Relaxed structures from a DFT study of CH3N(CH3)CHCH(CH3)O adsorbed on Ni/Si-terminated NiSi(111)

They can include metastable forms and reference structures, such as a clean host or a free molecule. Learned potentials proposed many of the starting structures, and made any amorphous part.

A slab (C5H11NNi42OSi48), relaxed in rev-vdW-DF2 with the first 51 atoms held:
108
Lattice="12.2077 0 0 -3.6401 9.4845 0 0 0 25" pbc="T T F"
Si 10.925 0.632 6
Si 5.643 3.794 6
Si 0.36 6.955 6
Ni 10.224 2.833 6.214
Ni 4.942 5.995 6.214
Ni -0.341 9.156 6.214
Si 5.426 0.475 6.349
Si 0.144 3.637 6.349
Si 7.069 6.798 6.349
Si 1.746 1.488 6.425
Si 8.671 4.65 6.425
Si 3.389 7.811 6.425
Ni 3.874 2.291 6.56
Ni -1.409 5.453 6.56
Ni 5.516 8.614 6.56
Si 8.455 1.331 6.774
Si 3.172 4.492 6.774
Si -2.11 7.654 6.774
Ni 6.365 2.25 7.511
Ni 1.083 5.412 7.511
Ni 8.008 8.573 7.511
Ni -0.119 1.743 7.78
Ni 6.806 4.905 7.78
Ni 1.523 8.066 7.78
Si 9.998 2.662 8.517
Si 4.716 5.824 8.517
Si -0.567 8.985 8.517
Ni 2.372 1.702 8.731
Ni 9.297 4.863 8.731
Ni 4.015 8.025 8.731
Si 6.102 0.357 8.942
Si 4.499 2.505 8.866
Si 0.82 3.518 8.942
Si -0.783 5.667 8.866
Si 7.745 6.68 8.942
Si 6.142 8.828 8.866
Ni 8.229 1.16 9.077
Ni 2.947 4.321 9.077
Ni -2.336 7.483 9.077
Si 0.603 0.2 9.291
Si 7.528 3.361 9.291
Si 2.246 6.522 9.291
Ni 10.721 1.119 10.028
Ni 5.438 4.28 10.028
Ni 0.156 7.441 10.028
Ni 4.236 0.612 10.296
Ni -1.046 3.773 10.296
Ni 5.879 6.934 10.296
Si 2.147 1.531 11.033
Si 9.072 4.692 11.033
Si 3.789 7.854 11.033
Ni 6.715 0.577 11.248
Ni 1.448 3.714 11.21
Ni 8.373 6.891 11.2
Si 8.861 1.348 11.416
Si 3.58 4.522 11.408
Si -1.715 7.697 11.396
Si 5.173 2.388 11.462
Si -0.114 5.528 11.485
Si 6.828 8.689 11.51
Ni 0.395 0.03 11.589
Ni 7.311 3.181 11.586
Ni 2.028 6.329 11.573
Si 1.343 8.55 11.748
Si -0.339 2.236 11.778
Si 6.612 5.398 11.789
Ni 9.754 3.148 12.548
Ni 4.497 6.308 12.555
Ni -0.885 9.433 12.73
Ni 3.272 2.625 12.825
Ni -1.993 5.787 12.865
Ni 4.933 8.946 12.858
Si 6.518 0.278 13.645
Si 1.237 3.439 13.582
Si 8.205 6.693 13.552
Ni 5.723 2.526 13.677
Ni 0.458 5.67 13.714
Ni 7.398 8.912 13.747
Si 2.589 6.344 13.943
Ni 1.18 8.157 13.897
Si 9.46 1.257 14.041
Ni -0.572 1.931 13.96
Si 7.854 3.238 13.957
Si 4.236 4.389 14.005
Ni 6.435 5.055 13.978
Si -1.009 7.47 14.027
Si 0.944 0.271 14.16
Si 4.147 0.974 14.257
Si -1.117 4.111 14.266
Si 5.866 7.267 14.257
O 3.825 1.022 15.89
H 8.637 7.248 16.003
N -1.536 7.875 15.978
C -2.02 9.337 15.995
H 1.623 2.683 16.086
H 9.835 5.945 16.302
C -2.624 6.998 16.496
H 0.517 8.207 16.5
C 2.621 0.821 16.638
H -0.064 6.528 16.649
H -2.914 9.357 16.641
C -0.329 7.582 16.812
C 1.989 2.165 16.983
H 2.743 2.798 17.47
H 2.957 0.377 17.592
H -2.728 7.164 17.581
H 1.138 2.03 17.668
H -0.557 7.745 17.876

A slab (C5H11NNi42OSi48), relaxed in rev-vdW-DF2 with the first 51 atoms held:
108
Lattice="12.2077 0 0 -3.6401 9.4845 0 0 0 25" pbc="T T F"
Si 10.925 0.632 6
Si 5.643 3.794 6
Si 0.36 6.955 6
Ni 10.224 2.833 6.214
Ni 4.942 5.995 6.214
Ni -0.341 9.156 6.214
Si 5.426 0.475 6.349
Si 0.144 3.637 6.349
Si 7.069 6.798 6.349
Si 1.746 1.488 6.425
Si 8.671 4.65 6.425
Si 3.389 7.811 6.425
Ni 3.874 2.291 6.56
Ni -1.409 5.453 6.56
Ni 5.516 8.614 6.56
Si 8.455 1.331 6.774
Si 3.172 4.492 6.774
Si -2.11 7.654 6.774
Ni 6.365 2.25 7.511
Ni 1.083 5.412 7.511
Ni 8.008 8.573 7.511
Ni -0.119 1.743 7.78
Ni 6.806 4.905 7.78
Ni 1.523 8.066 7.78
Si 9.998 2.662 8.517
Si 4.716 5.824 8.517
Si -0.567 8.985 8.517
Ni 2.372 1.702 8.731
Ni 9.297 4.863 8.731
Ni 4.015 8.025 8.731
Si 6.102 0.357 8.942
Si 4.499 2.505 8.866
Si 0.82 3.518 8.942
Si -0.783 5.667 8.866
Si 7.745 6.68 8.942
Si 6.142 8.828 8.866
Ni 8.229 1.16 9.077
Ni 2.947 4.321 9.077
Ni -2.336 7.483 9.077
Si 0.603 0.2 9.291
Si 7.528 3.361 9.291
Si 2.246 6.522 9.291
Ni 10.721 1.119 10.028
Ni 5.438 4.28 10.028
Ni 0.156 7.441 10.028
Ni 4.236 0.612 10.296
Ni -1.046 3.773 10.296
Ni 5.879 6.934 10.296
Si 2.147 1.531 11.033
Si 9.072 4.692 11.033
Si 3.789 7.854 11.033
Ni 6.729 0.567 11.2
Ni 1.434 3.74 11.248
Ni 8.37 6.874 11.224
Si 8.85 1.365 11.396
Si 3.58 4.511 11.415
Si -1.705 7.679 11.41
Si 5.181 2.365 11.499
Si -0.109 5.55 11.46
Si 6.81 8.689 11.492
Ni 0.385 0.005 11.574
Ni 7.317 3.188 11.588
Ni 2.031 6.343 11.582
Si -0.294 2.225 11.742
Si 6.587 5.399 11.782
Si 1.331 8.559 11.789
Ni 4.471 6.311 12.547
Ni -0.784 9.465 12.548
Ni 9.687 3.103 12.708
Ni -2.01 5.782 12.832
Ni 3.288 2.622 12.852
Ni 4.933 8.954 12.876
Si 6.558 0.372 13.556
Si 1.248 3.44 13.647
Si 8.166 6.584 13.619
Ni 5.73 2.582 13.731
Ni 0.451 5.693 13.667
Ni 7.387 8.827 13.721
Si 0.953 0.01 13.942
Ni -0.45 1.827 13.89
Si 9.571 1.152 14.038
Si 4.171 4.417 14.043
Ni 6.345 5.088 13.96
Si 2.579 6.405 13.953
Si -1.04 7.549 14.007
Ni 1.156 8.215 13.979
Si 7.835 3.394 14.101
Si -1.106 4.123 14.221
Si 4.212 0.937 14.256
Si 5.811 7.269 14.266
C 8.508 3.058 15.94
O -1.464 4.151 15.854
H 7.007 0.956 15.995
N 9.03 1.622 15.99
H 8.925 5.115 16.046
H 4.586 9.171 16.349
C 9.432 4.198 16.418
C 7.949 0.738 16.512
H 11.061 2.013 16.549
H 7.613 3.1 16.583
H 10.522 0.315 16.698
C 10.231 1.365 16.845
H 7.82 0.929 17.589
H 9.973 1.53 17.901
C 9.577 4.368 17.929
H 10.111 5.308 18.127
H 10.147 3.554 18.393
H 8.585 4.426 18.401

A slab (C5H11NNi42OSi48), relaxed in rev-vdW-DF2 with the first 51 atoms held:
108
Lattice="12.2077 0 0 -3.6401 9.4845 0 0 0 25" pbc="T T F"
Si 10.925 0.632 6
Si 5.643 3.794 6
Si 0.36 6.955 6
Ni 10.224 2.833 6.214
Ni 4.942 5.995 6.214
Ni -0.341 9.156 6.214
Si 5.426 0.475 6.349
Si 0.144 3.637 6.349
Si 7.069 6.798 6.349
Si 1.746 1.488 6.425
Si 8.671 4.65 6.425
Si 3.389 7.811 6.425
Ni 3.874 2.291 6.56
Ni -1.409 5.453 6.56
Ni 5.516 8.614 6.56
Si 8.455 1.331 6.774
Si 3.172 4.492 6.774
Si -2.11 7.654 6.774
Ni 6.365 2.25 7.511
Ni 1.083 5.412 7.511
Ni 8.008 8.573 7.511
Ni -0.119 1.743 7.78
Ni 6.806 4.905 7.78
Ni 1.523 8.066 7.78
Si 9.998 2.662 8.517
Si 4.716 5.824 8.517
Si -0.567 8.985 8.517
Ni 2.372 1.702 8.731
Ni 9.297 4.863 8.731
Ni 4.015 8.025 8.731
Si 6.102 0.357 8.942
Si 4.499 2.505 8.866
Si 0.82 3.518 8.942
Si -0.783 5.667 8.866
Si 7.745 6.68 8.942
Si 6.142 8.828 8.866
Ni 8.229 1.16 9.077
Ni 2.947 4.321 9.077
Ni -2.336 7.483 9.077
Si 0.603 0.2 9.291
Si 7.528 3.361 9.291
Si 2.246 6.522 9.291
Ni 10.721 1.119 10.028
Ni 5.438 4.28 10.028
Ni 0.156 7.441 10.028
Ni 4.236 0.612 10.296
Ni -1.046 3.773 10.296
Ni 5.879 6.934 10.296
Si 2.147 1.531 11.033
Si 9.072 4.692 11.033
Si 3.789 7.854 11.033
Ni 6.703 0.563 11.244
Ni 8.374 6.884 11.217
Ni 1.426 3.718 11.254
Si 8.856 1.343 11.411
Si 3.576 4.503 11.415
Si -0.134 5.539 11.439
Si -1.701 7.697 11.41
Si 5.16 2.387 11.454
Ni 2.032 6.305 11.54
Si 6.812 8.684 11.511
Ni -3.26 9.477 11.536
Ni 7.302 3.177 11.578
Si -0.342 2.215 11.812
Si 6.623 5.399 11.794
Si 1.32 8.523 11.831
Ni 9.749 3.151 12.543
Ni 4.504 6.304 12.522
Ni -0.866 9.427 12.73
Ni 3.268 2.639 12.855
Ni -1.992 5.825 12.858
Ni 4.921 8.938 12.864
Si 6.545 0.315 13.609
Si 1.244 3.424 13.643
Ni 0.498 5.666 13.616
Si 8.21 6.664 13.638
Ni 5.725 2.559 13.667
Si 0.827 0.309 13.812
Ni 7.345 8.89 13.755
Si 7.855 3.248 13.945
Si 2.611 6.413 13.888
Si 9.431 1.262 14.037
Ni -0.621 1.982 14.033
Si 4.22 4.432 14.028
Ni 6.429 5.047 13.983
Si -0.996 7.445 14.123
Ni 1.163 8.234 14.105
Si 4.204 0.984 14.19
Si -1.119 4.172 14.213
Si 5.84 7.236 14.261
O -1.437 7.527 15.753
N 4.039 0.728 16.097
C 0.71 8.685 16.057
H 1.92 0.516 16.219
H 6.084 1.194 16.441
H 2.544 2.185 16.381
H 0.789 5.979 16.414
C 2.718 1.133 16.65
H 1.646 8.569 16.622
C -0.369 7.805 16.679
H 4.947 2.533 16.751
C 5.1 1.449 16.853
C 0.225 6.5 17.204
H -0.586 5.84 17.54
H -0.854 8.315 17.532
H 2.717 1.029 17.745
H 5.044 1.149 17.911
H 0.899 6.697 18.052
